Relaxed structures from a DFT study of the reaction Si2H6(g) → SiH3* + SiH3* (dissociative adsorption; the two halves go to the two atoms of one dimer) at whichever two nearby dimer atoms give the lowest path (bare Si and bare Si) on clean Si(001)-2×1, strained by +1.5% in its plane

They can include metastable forms and reference structures, such as a clean host or a free molecule. Learned potentials proposed many of the starting structures, and made any amorphous part.

A slab (H38Si114), relaxed in r2SCAN+rVV10 with the first 64 atoms held:
152
Lattice="15.6054 0 0 0 15.6054 0 0 0 27.5" pbc="T T F"
H 1.951 0.807 6
H 5.852 0.807 6
H 9.753 0.807 6
H 13.655 0.807 6
H 1.951 3.094 6
H 5.852 3.094 6
H 9.753 3.094 6
H 13.655 3.094 6
H 1.951 4.708 6
H 5.852 4.708 6
H 9.753 4.708 6
H 13.655 4.708 6
H 1.951 6.996 6
H 5.852 6.996 6
H 9.753 6.996 6
H 13.655 6.996 6
H 1.951 8.61 6
H 5.852 8.61 6
H 9.753 8.61 6
H 13.655 8.61 6
H 1.951 10.897 6
H 5.852 10.897 6
H 9.753 10.897 6
H 13.655 10.897 6
H 1.951 12.511 6
H 5.852 12.511 6
H 9.753 12.511 6
H 13.655 12.511 6
H 1.951 14.798 6
H 5.852 14.798 6
H 9.753 14.798 6
H 13.655 14.798 6
Si 1.951 1.951 6.955
Si 5.852 1.951 6.955
Si 9.753 1.951 6.955
Si 13.655 1.951 6.955
Si 1.951 5.852 6.955
Si 5.852 5.852 6.955
Si 9.753 5.852 6.955
Si 13.655 5.852 6.955
Si 1.951 9.753 6.955
Si 5.852 9.753 6.955
Si 9.753 9.753 6.955
Si 13.655 9.753 6.955
Si 1.951 13.655 6.955
Si 5.852 13.655 6.955
Si 9.753 13.655 6.955
Si 13.655 13.655 6.955
Si 0 1.951 8.3
Si 3.901 1.951 8.3
Si 7.803 1.951 8.3
Si 11.704 1.951 8.3
Si 0 5.852 8.3
Si 3.901 5.852 8.3
Si 7.803 5.852 8.3
Si 11.704 5.852 8.3
Si 0 9.753 8.3
Si 3.901 9.753 8.3
Si 7.803 9.753 8.3
Si 11.704 9.753 8.3
Si 0 13.655 8.3
Si 3.901 13.655 8.3
Si 7.803 13.655 8.3
Si 11.704 13.655 8.3
Si 3.96 0.002 9.634
Si 7.789 0 9.646
Si 15.586 0 9.646
Si 3.921 3.901 9.646
Si 7.749 3.903 9.647
Si 11.718 3.901 9.646
Si 15.547 3.899 9.635
Si 3.958 7.801 9.634
Si 7.777 7.802 9.639
Si 11.752 7.803 9.645
Si 15.587 7.803 9.643
Si 3.92 11.704 9.643
Si 7.755 11.703 9.644
Si 11.729 11.705 9.639
Si 15.549 11.706 9.635
Si 11.758 15.604 9.647
Si 1.982 0.001 10.879
Si 1.919 3.901 10.879
Si 9.727 3.907 10.901
Si 1.981 7.802 10.879
Si 9.765 7.806 10.888
Si 1.921 11.705 10.879
Si 9.742 11.7 10.887
Si 9.779 15.599 10.901
Si 5.873 0.007 11.078
Si 5.829 3.904 11.094
Si 13.634 3.894 11.078
Si 5.867 7.797 11.079
Si 13.676 7.804 11.083
Si 5.831 11.703 11.083
Si 13.639 11.71 11.08
Si 13.678 15.603 11.094
Si 1.951 1.951 12.187
Si 9.755 1.951 12.201
Si 1.95 5.851 12.186
Si 9.725 5.864 12.198
Si 1.951 9.753 12.186
Si 9.754 9.753 12.182
Si 9.783 13.641 12.197
Si 1.952 13.656 12.186
Si 5.848 1.949 12.487
Si 13.659 1.952 12.487
Si 13.671 5.844 12.466
Si 5.851 5.855 12.491
Si 5.841 9.746 12.469
Si 13.666 9.761 12.469
Si 5.837 13.663 12.466
Si 13.655 13.652 12.492
Si 3.783 1.848 13.717
Si 11.595 1.852 13.721
Si 7.913 2.048 13.719
Si 0.119 2.054 13.717
Si 0.119 5.744 13.716
Si 7.918 5.803 13.719
Si 11.6 5.893 13.669
Si 3.782 5.956 13.713
Si 3.784 9.648 13.712
Si 7.916 9.755 13.663
Si 11.591 9.752 13.663
Si 0.118 9.858 13.712
Si 0.12 13.551 13.713
Si 7.909 13.614 13.668
Si 11.588 13.706 13.72
Si 3.783 13.762 13.715
Si 1 -0.001 14.441
Si 8.829 0.018 14.435
Si 2.9 3.902 14.441
Si 10.685 3.883 14.44
Si 0.992 7.802 14.439
Si 2.91 11.704 14.439
Si 8.551 7.798 14.801
Si 10.957 11.709 14.802
Si 10.944 7.819 14.887
Si 8.563 11.688 14.887
Si 3.229 0.002 15.136
Si 0.672 3.9 15.139
Si 8.464 3.918 15.078
Si 3.221 7.803 15.128
Si 0.681 11.704 15.128
Si 11.045 15.59 15.084
H 13.356 7.809 16.893
H 6.153 11.694 16.895
Si 11.874 7.793 17.03
Si 7.635 11.714 17.03
H 11.47 6.563 17.757
H 11.448 8.988 17.802
H 8.064 10.521 17.804
H 8.036 12.946 17.755
